Relaxed structures from a DFT study of N on O's site in a stack of amorphous HfO2 between TaN(001) electrodes

They can include metastable forms and reference structures, such as a clean host or a free molecule. Learned potentials proposed many of the starting structures, and made any amorphous part.

A periodic cell (Hf57N66O113Ta65, net moment 0.9 μB), relaxed in r2SCAN:
301
Lattice="11.2093 0 0 0 11.2093 0 0.0931 0.4669 27.5963" pbc="T T T"
Ta 7.05 1.59 0.026
Ta 8.6 4.005 0.001
N 10.98 4.514 0.036
Ta 8.227 8.516 0.045
Ta 2.993 0.704 0.143
Ta 4.701 3.126 0.102
Ta 6.342 5.619 0.065
N 8.418 6.267 0.063
Ta 10.53 6.925 0.064
N 5.791 8.026 0.14
Ta 0.999 9.31 0.072
Ta 9.775 10.886 0.071
N 0.712 0.244 0.191
N 9.302 1.936 0.2
Ta 0.331 2.361 0.224
Ta 1.969 4.802 0.163
Ta 3.565 7.509 0.206
Ta 5.383 10.395 0.177
N 7.591 10.627 0.178
N 3.286 9.741 0.252
Ta 1.58 7.194 2.031
Ta 2.312 2.915 2.135
N 8.879 4.201 2.085
Ta 3.968 5.468 2.073
N 7.95 8.319 2.065
Ta 4.979 1.14 2.17
Ta 6.709 3.671 2.152
N 6.186 5.835 2.183
N 10.601 6.713 2.247
Ta 10.128 8.896 2.196
N 9.658 11.198 2.229
N 2.708 0.788 2.266
Ta 9.153 2.122 2.311
N 0.177 2.312 2.335
N 4.509 3.308 2.302
Ta 8.388 6.236 2.26
N 1.206 9.246 2.296
N 5.538 10.168 2.265
Ta 0.586 0.08 2.398
N 7.132 1.46 2.417
Ta 10.953 4.535 2.45
N 1.843 5.074 2.426
N 3.687 7.667 2.417
Ta 5.85 7.997 2.436
Ta 3.348 9.87 2.447
Ta 7.671 10.466 2.382
N 4.179 5.33 4.308
Ta 7.955 8.479 4.291
Ta 2.84 0.553 4.414
N 4.93 1.152 4.403
Ta 0.152 2.581 4.424
N 6.728 3.8 4.356
Ta 8.937 4.142 4.366
Ta 6.248 5.999 4.383
Ta 10.501 6.619 4.428
N 1.505 7.21 4.379
Ta 9.832 10.933 4.427
N 9.256 1.875 4.513
N 2.367 2.873 4.49
Ta 1.036 9.43 4.501
Ta 5.337 10.204 4.451
N 0.689 0.447 4.579
Ta 4.628 3.261 4.646
Ta 2.059 5.107 4.614
N 8.383 6.303 4.593
Ta 3.762 7.471 4.572
N 10.133 8.766 4.563
N 7.559 10.641 4.638
Ta 7.068 1.585 4.681
N 11.105 4.641 4.728
N 5.822 8.131 4.727
N 3.207 9.596 4.659
N 8.005 8.392 6.356
N 2.929 0.827 6.576
N 0.129 2.33 6.616
N 8.761 4.265 6.576
Ta 4.002 5.564 6.626
N 6.248 5.795 6.621
N 0.97 9.163 6.617
Ta 5.064 1.26 6.692
Ta 9.18 2.097 6.699
Ta 6.709 3.605 6.659
N 1.852 4.869 6.695
N 10.628 6.707 6.652
Ta 1.628 7.047 6.684
N 3.689 7.787 6.741
N 5.355 10.247 6.689
N 9.733 11.049 6.663
Ta 0.789 0.193 6.775
N 7.225 1.288 6.811
N 4.404 3.418 6.751
Ta 3.096 9.895 6.796
Ta 2.242 2.788 6.928
Ta 5.926 8.034 6.886
Ta 10.893 4.513 6.971
Ta 8.39 6.4 6.979
Ta 10.019 8.835 6.969
Ta 7.592 10.363 7.027
Ta 2.769 0.737 8.819
Ta 4.702 3.218 8.819
Ta 1.979 5.175 8.811
N 4.121 5.457 8.842
N 1.591 7.24 8.826
Ta 0.977 9.312 8.804
N 4.935 1.028 8.888
Ta 7.005 1.706 8.885
N 9.265 1.959 8.857
Ta 0.223 2.519 8.863
N 6.784 3.822 8.856
Ta 8.999 4.125 8.91
Ta 6.248 5.987 8.866
Ta 10.534 6.812 8.908
Ta 3.924 7.642 8.879
Ta 5.436 10.041 8.906
Ta 9.807 11.039 8.857
N 0.644 0.342 8.993
N 3.19 9.75 9.002
N 2.469 2.956 9.139
N 11.127 4.717 9.236
Ta 7.996 8.472 9.238
N 7.576 10.704 9.175
N 8.429 6.277 9.273
N 10.09 8.912 9.324
N 5.949 8.03 9.66
O 1.102 9.288 10.845
O 6.823 1.44 10.89
O 1.984 5.15 10.943
O 3.024 0.794 10.964
O 0.331 2.586 11.003
O 9.177 4.152 10.974
O 6.348 5.758 10.986
O 3.662 7.704 10.987
O 5.047 10.156 11.029
O 9.738 11.226 11.018
O 4.613 3.103 11.079
O 10.456 6.805 11.066
Hf 2.474 2.97 11.328
Hf 7.78 10.81 11.319
Hf 2.989 9.774 11.449
Hf 8.327 5.939 11.513
Hf 11.105 4.731 11.598
Hf 10.455 9.001 11.578
Hf 5.714 7.666 11.739
Hf 5.014 1.026 11.816
Hf 2.785 6.419 12.521
Hf 10.852 1.327 12.551
O 4.729 6.143 12.796
O 7.493 7.321 12.837
O 0.061 10.553 12.81
O 6.442 11.19 12.828
Hf 5.365 4.195 12.88
O 2.436 8.395 12.935
O 3.151 4.26 13.029
O 1.796 1.904 13.051
O 7.356 4.289 13.061
O 9.646 5.471 13.105
O 8.954 1.716 13.249
O 3.404 10.753 13.239
O 0.964 5.711 13.271
O 8.674 10 13.25
O 10.853 3.354 13.423
O 4.958 2.203 13.491
O 10.593 8.154 13.48
O 5.299 8.604 13.599
Hf 8.938 3.715 14.142
Hf 1.57 3.766 14.153
Hf 7.636 0.49 14.331
Hf 7.286 8.446 14.497
O 0.189 0.956 14.635
Hf 10.81 6.484 14.624
Hf 3.526 8.867 14.576
Hf 10.518 9.916 14.604
Hf 2.385 0.667 14.712
O 2.992 6.918 14.893
O 5.407 4.3 14.988
O 1.679 9.93 15.104
O 6.585 10.173 15.326
O 7.013 2.053 15.353
O 2.81 2.713 15.367
O 4.221 0.47 15.605
O 9.389 5.309 15.587
O 9.123 11.323 15.619
O 0.82 4.976 15.736
O 9.037 8.703 15.689
Hf 4.875 2.433 15.766
O 6.665 7.148 15.768
O 9.424 2.78 16.046
O 0.535 7.642 15.99
Hf 10.864 1.257 16.537
Hf 6.034 5.488 16.534
O 10.943 10.323 16.636
Hf 2.298 6.153 16.688
O 3.632 9.261 16.67
O 1.691 0.903 16.901
Hf 5.476 10.551 17.014
N 4.171 5.628 17.145
Hf 1.316 9.198 17.087
O 5.78 1.366 17.322
O 6.996 3.818 17.333
Hf 10.15 4.494 17.318
Hf 7.809 1.819 17.384
O 0.34 3.01 17.447
Hf 9.081 9.759 17.481
O 7.417 10.881 17.733
O 4.072 2.929 17.867
O 2.24 7.592 18.046
O 9.594 0.698 18.068
Hf 2.087 2.432 18.247
O 5.646 8.857 18.271
O 8.815 5.567 18.463
O 11.251 5.891 18.487
O 10.791 8.705 18.528
O 9.205 3.11 18.643
O 2.251 4.639 18.609
O 8.23 8.286 18.659
O 4.342 11.013 18.717
O 6.243 5.82 18.753
Hf 3.71 8.923 18.888
O 1.908 9.979 18.936
Hf 4.251 5.09 19.154
Hf 4.949 1.589 19.308
O 6.936 2.224 19.363
Hf 7.489 4.261 19.359
Hf 9.738 7.139 19.413
O 0.793 1.563 19.629
O 4.22 7.109 19.627
Hf 6.46 7.698 19.732
Hf 9.996 1.558 19.914
O 3.121 2.173 20.123
Hf 1.288 5.628 20.147
O 10.395 10.777 20.35
Hf 0.787 9.612 20.505
O 5.466 3.941 20.569
O 8.392 0.704 20.797
O 8.03 6.684 20.803
O 1.673 7.641 20.865
O 0.759 3.907 20.994
O 3.197 5.348 21.036
O 10.629 5.99 21.049
O 4.199 9.211 20.965
O 7.073 9.274 21.016
O 5.518 0.822 21.104
O 8.412 3.552 21.076
O 10.24 8.514 21.117
Hf 1.591 1.969 21.544
O 5.623 6.851 21.533
Hf 8.87 10.144 21.663
Hf 7.146 1.875 21.81
O 10.657 2.033 21.837
Hf 3.563 7.391 21.84
O 1.676 10.949 21.778
Hf 10.102 4.175 22.034
Hf 5.584 10.232 22.145
Hf 4.607 4.268 22.471
Hf 7.237 6.887 22.713
O 2.929 3.087 22.827
Hf 10.453 7.298 22.769
O 7.159 11.276 22.913
O 9.162 5.752 23.166
O 8.71 8.444 23.188
O 9.852 11.044 23.195
O 5.825 2.607 23.26
O 6.481 5.05 23.331
O 2.645 8.652 23.323
O 8.686 2.682 23.419
O 3.902 5.993 23.379
O 4.222 11.125 23.428
O 5.92 8.539 23.453
O 0.791 6.36 23.634
O 1.223 1.346 23.663
O 11.18 3.758 23.651
Hf 2.318 10.689 23.811
O 11.215 8.867 23.89
Hf 10.389 1.683 24.043
Hf 7.391 3.752 24.693
Hf 2.284 2.917 24.836
Hf 9.568 9.745 24.82
Hf 5.238 1.216 24.882
O 4.256 3.712 25.034
Hf 1.514 7.863 25.013
Hf 11.081 5.033 25.263
O 3.072 1.152 25.389
Hf 4.213 5.75 25.392
O 7.109 1.883 25.489
Hf 5.832 8.598 25.475
O 9.85 0.478 25.61
O 9.118 4.436 25.571
O 2.022 5.157 25.577
O 6.124 6.545 25.553
O 3.724 7.81 25.611
O 7.835 8.993 25.634
O 1.664 9.868 25.57
O 10.762 6.986 25.66
O 5.506 10.575 25.687
O 0.386 2.838 25.754
N 6.674 4.138 26.686
N 10.343 9.374 26.729
N 5.04 1.622 26.92
N 1.602 7.512 27.339
N 2.603 3.224 27.425
N 4.223 5.763 27.5

A periodic cell (Hf57N66O113Ta65, net moment 0.9 μB), relaxed in r2SCAN:
301
Lattice="11.2093 0 0 0 11.2093 0 0.0931 0.4669 27.5963" pbc="T T T"
Ta 7.05 1.589 0.025
Ta 8.6 4.002 0.003
N 10.977 4.515 0.04
Ta 8.225 8.514 0.042
Ta 2.992 0.701 0.141
Ta 4.697 3.126 0.087
Ta 6.344 5.617 0.063
N 8.418 6.264 0.06
Ta 10.529 6.924 0.065
N 5.791 8.023 0.139
Ta 0.993 9.312 0.073
Ta 9.771 10.886 0.07
N 0.709 0.242 0.191
N 9.299 1.934 0.199
Ta 0.326 2.359 0.225
Ta 1.966 4.798 0.165
Ta 3.565 7.509 0.208
Ta 5.384 10.392 0.179
N 7.589 10.624 0.177
N 3.284 9.74 0.253
Ta 1.588 7.188 2.037
Ta 2.312 2.911 2.133
Ta 6.701 3.665 2.145
N 8.866 4.198 2.09
Ta 3.967 5.47 2.074
N 7.949 8.32 2.062
Ta 4.976 1.142 2.167
N 6.189 5.831 2.179
N 10.604 6.711 2.246
Ta 10.126 8.893 2.192
N 9.654 11.19 2.229
N 2.706 0.786 2.264
Ta 9.159 2.119 2.312
N 0.179 2.312 2.338
N 4.506 3.308 2.303
Ta 8.391 6.238 2.26
N 1.205 9.243 2.291
N 5.534 10.164 2.27
Ta 0.584 0.079 2.399
N 7.133 1.461 2.417
N 1.838 5.065 2.426
N 3.692 7.67 2.42
Ta 5.853 7.991 2.436
Ta 3.347 9.871 2.447
Ta 7.664 10.464 2.383
Ta 10.944 4.533 2.451
N 4.183 5.328 4.307
Ta 7.956 8.479 4.29
Ta 2.84 0.553 4.413
N 4.93 1.154 4.396
Ta 0.151 2.579 4.427
N 6.727 3.793 4.352
Ta 8.937 4.138 4.369
Ta 6.251 5.997 4.379
Ta 10.5 6.617 4.427
N 1.503 7.208 4.38
Ta 9.835 10.933 4.428
N 9.256 1.871 4.513
N 2.368 2.873 4.491
Ta 1.038 9.428 4.498
Ta 5.341 10.207 4.454
N 0.691 0.445 4.581
Ta 4.626 3.261 4.648
Ta 2.064 5.106 4.612
N 8.384 6.3 4.593
Ta 3.758 7.467 4.576
N 10.134 8.766 4.56
N 7.562 10.64 4.639
Ta 7.069 1.58 4.68
N 11.108 4.641 4.727
N 5.818 8.128 4.725
N 3.21 9.594 4.657
N 8.007 8.392 6.355
N 2.929 0.826 6.575
N 0.13 2.327 6.617
N 8.761 4.264 6.579
Ta 4.005 5.562 6.626
N 6.249 5.795 6.62
N 0.969 9.161 6.613
Ta 5.066 1.258 6.687
Ta 9.182 2.096 6.698
Ta 6.708 3.605 6.659
N 1.854 4.868 6.692
N 10.628 6.706 6.651
Ta 1.628 7.047 6.685
N 3.689 7.786 6.743
N 5.356 10.246 6.69
N 9.735 11.047 6.663
Ta 0.789 0.191 6.776
N 7.227 1.288 6.812
N 4.405 3.415 6.755
Ta 3.095 9.894 6.794
Ta 2.243 2.787 6.928
Ta 5.927 8.034 6.884
Ta 10.895 4.512 6.97
Ta 8.39 6.4 6.979
Ta 10.019 8.833 6.969
Ta 7.594 10.362 7.028
Ta 2.769 0.739 8.819
Ta 4.705 3.219 8.821
Ta 1.979 5.174 8.811
N 4.123 5.456 8.842
N 1.592 7.239 8.828
Ta 0.981 9.311 8.802
N 4.936 1.029 8.883
Ta 7.006 1.706 8.884
N 9.266 1.96 8.857
Ta 0.224 2.518 8.863
N 6.786 3.823 8.856
Ta 9.001 4.125 8.911
Ta 6.25 5.987 8.867
Ta 10.535 6.812 8.908
Ta 3.927 7.641 8.88
Ta 5.438 10.039 8.906
Ta 9.807 11.039 8.858
N 0.645 0.341 8.993
N 3.192 9.751 9
N 2.469 2.957 9.14
N 11.128 4.717 9.236
Ta 7.998 8.471 9.238
N 7.577 10.704 9.175
N 8.431 6.276 9.273
N 10.092 8.913 9.325
N 5.951 8.03 9.662
O 1.105 9.29 10.844
O 6.823 1.44 10.89
O 1.985 5.151 10.943
O 3.026 0.796 10.964
O 0.332 2.587 11.003
O 9.178 4.152 10.974
O 6.35 5.757 10.988
O 3.664 7.706 10.987
O 5.048 10.158 11.028
O 9.739 11.226 11.019
O 4.614 3.104 11.078
O 10.459 6.806 11.066
Hf 2.475 2.971 11.329
Hf 7.78 10.81 11.319
Hf 2.992 9.774 11.449
Hf 8.329 5.941 11.513
Hf 11.107 4.731 11.599
Hf 10.459 9.001 11.578
Hf 5.716 7.665 11.741
Hf 5.015 1.027 11.816
Hf 2.786 6.42 12.521
Hf 10.853 1.328 12.552
O 4.729 6.143 12.797
O 7.494 7.321 12.84
O 0.062 10.554 12.81
O 6.443 11.19 12.829
Hf 5.366 4.195 12.88
O 2.438 8.396 12.935
O 3.152 4.26 13.029
O 1.797 1.904 13.052
O 7.357 4.29 13.063
O 9.648 5.471 13.106
O 3.404 10.753 13.241
O 8.954 1.716 13.251
O 0.965 5.711 13.272
O 8.674 10.002 13.254
O 10.854 3.354 13.424
O 4.96 2.204 13.49
O 10.595 8.155 13.481
O 5.299 8.604 13.6
Hf 8.939 3.717 14.143
Hf 1.571 3.766 14.153
Hf 7.635 0.491 14.332
Hf 7.286 8.448 14.498
O 0.189 0.956 14.636
Hf 10.811 6.486 14.625
Hf 3.526 8.868 14.577
Hf 10.516 9.919 14.604
Hf 2.385 0.667 14.713
O 2.993 6.919 14.894
O 5.406 4.301 14.988
O 1.68 9.931 15.105
O 6.584 10.175 15.329
O 7.012 2.053 15.356
O 2.811 2.714 15.368
O 4.221 0.472 15.607
O 9.39 5.311 15.588
O 9.121 11.326 15.623
O 0.82 4.976 15.737
O 9.039 8.704 15.69
Hf 4.875 2.435 15.77
O 6.667 7.15 15.77
O 9.425 2.781 16.049
O 0.538 7.641 15.992
Hf 10.864 1.258 16.539
Hf 6.035 5.489 16.532
O 10.943 10.324 16.635
Hf 2.295 6.155 16.689
O 3.631 9.264 16.673
O 1.69 0.903 16.904
Hf 5.476 10.554 17.017
N 4.172 5.632 17.144
Hf 1.315 9.2 17.089
O 5.78 1.367 17.324
O 6.996 3.819 17.334
Hf 10.152 4.495 17.319
Hf 7.81 1.819 17.386
O 0.342 3.011 17.451
Hf 9.081 9.76 17.481
O 7.417 10.883 17.736
O 4.073 2.93 17.87
O 2.24 7.593 18.05
O 9.596 0.698 18.071
Hf 2.087 2.433 18.251
O 5.646 8.861 18.273
O 8.816 5.568 18.463
O 11.253 5.892 18.488
O 10.788 8.705 18.524
O 9.207 3.111 18.646
O 2.252 4.64 18.61
O 8.229 8.287 18.66
O 4.341 11.016 18.72
O 6.245 5.822 18.752
Hf 3.709 8.926 18.89
O 1.906 9.98 18.94
Hf 4.252 5.094 19.151
Hf 4.951 1.591 19.311
O 6.938 2.224 19.365
Hf 7.49 4.261 19.36
Hf 9.738 7.141 19.412
O 0.797 1.568 19.636
O 4.221 7.112 19.628
Hf 6.46 7.7 19.732
Hf 9.998 1.558 19.916
O 3.125 2.178 20.131
Hf 1.289 5.632 20.148
O 10.398 10.778 20.351
Hf 0.791 9.616 20.514
O 5.468 3.944 20.563
O 8.394 0.706 20.801
O 8.031 6.686 20.804
O 1.675 7.642 20.869
O 0.764 3.912 21
O 3.2 5.351 21.036
O 10.629 5.992 21.049
O 4.198 9.212 20.969
O 7.074 9.274 21.018
O 5.521 0.822 21.106
O 8.411 3.554 21.079
O 10.243 8.516 21.118
O 5.622 6.847 21.533
Hf 1.596 1.979 21.55
Hf 8.873 10.143 21.662
Hf 7.149 1.873 21.818
O 10.659 2.036 21.839
Hf 3.564 7.393 21.845
O 1.678 10.954 21.783
Hf 10.101 4.178 22.033
Hf 5.584 10.233 22.146
Hf 4.615 4.275 22.459
Hf 7.237 6.889 22.712
O 2.939 3.095 22.842
Hf 10.454 7.3 22.769
O 7.157 11.278 22.92
O 9.161 5.755 23.166
O 8.71 8.445 23.186
O 9.854 11.044 23.194
O 5.82 2.615 23.261
O 6.482 5.051 23.329
O 2.644 8.654 23.325
O 8.683 2.678 23.419
O 3.903 5.988 23.383
O 4.222 11.126 23.429
O 5.918 8.537 23.453
O 0.792 6.361 23.635
O 1.226 1.352 23.665
O 11.172 3.76 23.652
Hf 2.319 10.694 23.816
O 11.214 8.869 23.889
Hf 10.389 1.685 24.043
Hf 7.391 3.753 24.694
Hf 2.287 2.918 24.848
Hf 9.565 9.746 24.819
Hf 5.239 1.215 24.884
Hf 1.514 7.866 25.013
O 4.263 3.699 25.088
Hf 11.08 5.033 25.264
O 3.07 1.146 25.393
Hf 4.209 5.747 25.396
O 7.109 1.884 25.487
Hf 5.829 8.596 25.476
O 9.849 0.478 25.608
O 9.117 4.437 25.57
O 2.022 5.15 25.577
O 6.121 6.542 25.553
O 3.72 7.808 25.612
O 7.833 8.99 25.632
O 1.661 9.869 25.571
O 10.764 6.986 25.661
O 5.505 10.572 25.687
O 0.384 2.838 25.755
N 6.678 4.136 26.687
N 10.34 9.373 26.727
N 5.04 1.614 26.921
N 1.6 7.515 27.344
N 2.599 3.219 27.428
N 4.222 5.765 27.505

A periodic cell (Hf57N66O113Ta65, net moment 0.9 μB), relaxed in HSE06:
301
Lattice="11.2093 0 0 0 11.2093 0 0.0931 0.4669 27.5963" pbc="T T T"
Ta 7.048 1.587 0.032
Ta 8.602 4.003 0.026
Ta 3.02 0.716 0.15
Ta 4.707 3.131 0.118
N 10.997 4.501 0.065
Ta 6.346 5.609 0.082
N 8.427 6.262 0.083
Ta 10.545 6.925 0.096
N 5.794 8.035 0.148
Ta 8.232 8.518 0.061
Ta 1.003 9.318 0.099
Ta 9.784 10.888 0.092
N 0.721 0.256 0.205
N 9.308 1.926 0.218
Ta 0.345 2.359 0.248
Ta 1.992 4.817 0.195
Ta 3.574 7.503 0.237
Ta 5.392 10.396 0.198
N 7.604 10.621 0.193
N 3.286 9.764 0.269
Ta 2.303 2.926 2.147
N 8.896 4.19 2.102
Ta 3.974 5.479 2.083
Ta 1.587 7.221 2.075
N 7.97 8.306 2.076
Ta 4.999 1.162 2.171
Ta 6.722 3.671 2.181
N 6.187 5.834 2.179
Ta 10.125 8.89 2.18
N 2.74 0.81 2.252
Ta 9.148 2.117 2.314
N 0.167 2.327 2.348
N 4.514 3.32 2.298
Ta 8.376 6.219 2.266
N 10.598 6.712 2.272
N 1.186 9.26 2.337
N 5.517 10.174 2.289
N 9.67 11.148 2.271
Ta 0.622 0.103 2.415
N 7.142 1.463 2.416
N 1.854 5.096 2.441
N 3.707 7.683 2.431
Ta 5.877 7.989 2.44
Ta 7.641 10.459 2.399
Ta 10.969 4.543 2.469
Ta 3.342 9.888 2.457
N 4.194 5.347 4.318
Ta 7.962 8.514 4.284
Ta 2.894 0.572 4.391
N 4.952 1.179 4.388
Ta 0.179 2.596 4.431
N 6.743 3.799 4.367
Ta 8.961 4.156 4.374
Ta 6.262 6.014 4.369
Ta 10.516 6.612 4.441
N 1.516 7.217 4.41
N 9.269 1.898 4.504
N 2.379 2.895 4.496
N 10.135 8.786 4.516
Ta 1.02 9.452 4.54
Ta 5.352 10.234 4.47
Ta 9.891 10.971 4.465
N 0.753 0.475 4.566
Ta 4.631 3.281 4.647
Ta 2.075 5.12 4.617
N 8.397 6.326 4.577
Ta 3.777 7.48 4.576
N 3.206 9.617 4.649
N 7.592 10.657 4.641
Ta 7.072 1.578 4.676
N 11.125 4.649 4.728
N 5.821 8.149 4.696
N 8.012 8.421 6.335
N 2.94 0.832 6.557
N 0.143 2.329 6.607
Ta 6.708 3.611 6.639
N 8.762 4.265 6.583
Ta 4.007 5.578 6.62
N 6.264 5.818 6.622
N 0.972 9.174 6.633
Ta 0.817 0.202 6.735
Ta 5.07 1.267 6.665
Ta 9.203 2.106 6.684
N 1.864 4.873 6.693
N 10.647 6.717 6.654
Ta 1.641 7.052 6.696
N 3.702 7.801 6.734
N 5.374 10.255 6.696
N 9.752 11.062 6.662
N 7.239 1.332 6.806
N 4.421 3.426 6.751
Ta 3.105 9.908 6.784
Ta 2.263 2.785 6.902
Ta 8.411 6.424 6.941
Ta 5.948 8.048 6.851
Ta 10.018 8.851 6.947
Ta 10.906 4.5 6.958
Ta 7.613 10.394 7.008
Ta 2.799 0.75 8.795
N 9.272 1.973 8.844
Ta 0.228 2.525 8.836
Ta 4.717 3.236 8.798
N 6.797 3.828 8.828
Ta 2.001 5.203 8.79
N 4.141 5.477 8.836
Ta 6.264 6.019 8.849
N 1.614 7.249 8.836
Ta 1.007 9.289 8.787
Ta 9.795 11.058 8.835
N 0.653 0.319 8.931
N 4.949 1.049 8.867
Ta 7.006 1.719 8.868
Ta 9.028 4.134 8.883
Ta 10.542 6.838 8.879
Ta 3.958 7.66 8.864
Ta 5.468 10.035 8.895
N 3.212 9.76 8.978
N 2.467 2.967 9.105
N 11.147 4.734 9.2
N 8.449 6.27 9.209
Ta 8.014 8.477 9.2
N 7.586 10.714 9.159
N 10.11 8.943 9.285
N 5.964 8.048 9.687
O 1.111 9.312 10.826
O 3.035 0.806 10.946
O 6.845 1.451 10.865
O 9.184 4.187 10.948
O 1.992 5.139 10.918
O 0.331 2.588 10.978
O 6.402 5.777 10.956
O 10.469 6.816 11.036
O 3.679 7.711 10.97
O 5.043 10.192 11.001
O 9.75 11.235 11
O 4.614 3.103 11.057
Hf 2.479 2.953 11.296
Hf 7.794 10.824 11.297
Hf 3.003 9.766 11.432
Hf 8.371 5.997 11.465
Hf 11.114 4.728 11.561
Hf 10.465 9.013 11.557
Hf 5.726 7.631 11.737
Hf 5.03 1.035 11.769
Hf 10.851 1.329 12.54
Hf 2.795 6.402 12.486
O 4.732 6.105 12.755
O 7.505 7.323 12.828
O 0.044 10.552 12.803
O 6.454 11.201 12.794
Hf 5.364 4.157 12.911
O 2.443 8.371 12.91
O 1.778 1.89 13.026
O 3.146 4.242 12.997
O 7.344 4.255 13.095
O 9.653 5.474 13.077
O 0.973 5.699 13.233
O 8.668 10.011 13.248
O 3.377 10.725 13.234
O 8.954 1.713 13.254
O 10.859 3.355 13.391
O 4.955 2.18 13.466
O 10.585 8.157 13.467
O 5.294 8.58 13.585
Hf 8.951 3.721 14.122
Hf 1.574 3.751 14.124
Hf 7.62 0.477 14.325
Hf 7.272 8.426 14.498
O 0.179 0.951 14.626
Hf 10.832 6.473 14.593
Hf 3.513 8.865 14.557
Hf 10.486 9.919 14.591
Hf 2.363 0.653 14.702
O 3.001 6.911 14.879
O 5.373 4.271 15.004
O 1.671 9.915 15.109
O 2.801 2.682 15.325
O 6.566 10.156 15.31
O 6.969 2.003 15.379
O 4.199 0.449 15.603
O 9.426 5.301 15.568
O 9.112 11.327 15.615
O 0.86 4.968 15.699
O 6.66 7.109 15.749
O 9.018 8.709 15.684
Hf 4.847 2.401 15.785
O 9.393 2.78 16.04
O 0.533 7.618 15.981
Hf 10.838 1.254 16.529
Hf 6.011 5.467 16.544
O 10.924 10.313 16.623
Hf 2.308 6.152 16.657
O 3.631 9.242 16.662
O 1.655 0.92 16.895
Hf 5.46 10.531 17.011
Hf 1.29 9.177 17.084
N 4.155 5.596 17.164
O 5.753 1.34 17.342
O 6.965 3.801 17.341
Hf 10.116 4.482 17.327
Hf 7.78 1.8 17.385
O 0.307 3.013 17.446
Hf 9.071 9.753 17.478
O 7.404 10.867 17.712
O 4.025 2.876 17.848
O 2.233 7.58 18.03
O 9.578 0.688 18.07
Hf 2.049 2.433 18.263
O 5.634 8.841 18.273
O 8.787 5.552 18.472
O 11.22 5.867 18.509
O 10.774 8.697 18.528
O 9.166 3.09 18.637
O 2.239 4.618 18.645
O 8.222 8.281 18.665
O 4.33 10.983 18.717
O 6.225 5.806 18.765
Hf 3.695 8.91 18.881
O 1.892 9.958 18.93
Hf 4.232 5.102 19.182
Hf 4.914 1.564 19.309
O 6.899 2.21 19.376
Hf 7.462 4.237 19.364
Hf 9.716 7.126 19.424
O 0.758 1.568 19.643
O 4.206 7.105 19.638
Hf 6.454 7.695 19.737
Hf 9.965 1.547 19.925
O 3.09 2.146 20.123
Hf 1.263 5.613 20.163
O 10.377 10.773 20.37
Hf 0.77 9.605 20.504
O 5.437 3.941 20.587
O 8.37 0.691 20.812
O 8.02 6.694 20.81
O 1.657 7.633 20.868
O 0.732 3.899 21.02
O 4.181 9.2 20.972
O 7.062 9.269 21.028
O 5.491 0.811 21.111
O 8.402 3.53 21.071
O 3.176 5.355 21.057
O 10.609 5.982 21.067
O 10.234 8.51 21.127
O 5.613 6.858 21.537
Hf 1.566 1.962 21.554
Hf 8.857 10.135 21.681
Hf 7.116 1.861 21.811
Hf 3.547 7.385 21.845
O 1.656 10.935 21.793
O 10.638 2.022 21.853
Hf 10.076 4.162 22.06
Hf 5.566 10.218 22.149
Hf 4.589 4.262 22.508
Hf 7.221 6.89 22.72
O 2.909 3.074 22.83
Hf 10.437 7.291 22.779
O 7.125 11.279 22.922
O 9.136 5.756 23.171
O 8.703 8.443 23.196
O 9.82 11.04 23.222
O 5.821 2.606 23.275
O 2.62 8.641 23.34
O 8.685 2.699 23.428
O 6.469 5.055 23.35
O 3.896 6.001 23.391
O 5.922 8.534 23.471
O 4.217 11.097 23.452
O 1.211 1.337 23.681
O 11.159 3.751 23.674
O 0.758 6.35 23.664
Hf 2.309 10.673 23.821
O 11.196 8.851 23.914
Hf 10.378 1.678 24.056
Hf 7.391 3.758 24.709
Hf 2.288 2.911 24.843
Hf 9.569 9.739 24.845
Hf 5.255 1.193 24.892
O 4.234 3.744 25.002
Hf 1.497 7.857 25.041
Hf 11.085 5.025 25.294
O 3.087 1.161 25.393
Hf 4.195 5.768 25.409
O 7.118 1.887 25.499
Hf 5.834 8.594 25.497
O 9.87 0.469 25.632
O 9.118 4.44 25.597
O 2.023 5.196 25.607
O 6.114 6.548 25.583
O 3.723 7.819 25.634
O 1.655 9.86 25.584
O 10.78 6.98 25.707
O 7.841 8.986 25.655
O 5.519 10.57 25.717
O 0.403 2.859 25.775
N 6.677 4.135 26.699
N 10.342 9.371 26.757
N 5.05 1.627 26.917
N 2.604 3.231 27.446
N 1.611 7.521 27.389
N 4.232 5.762 27.518
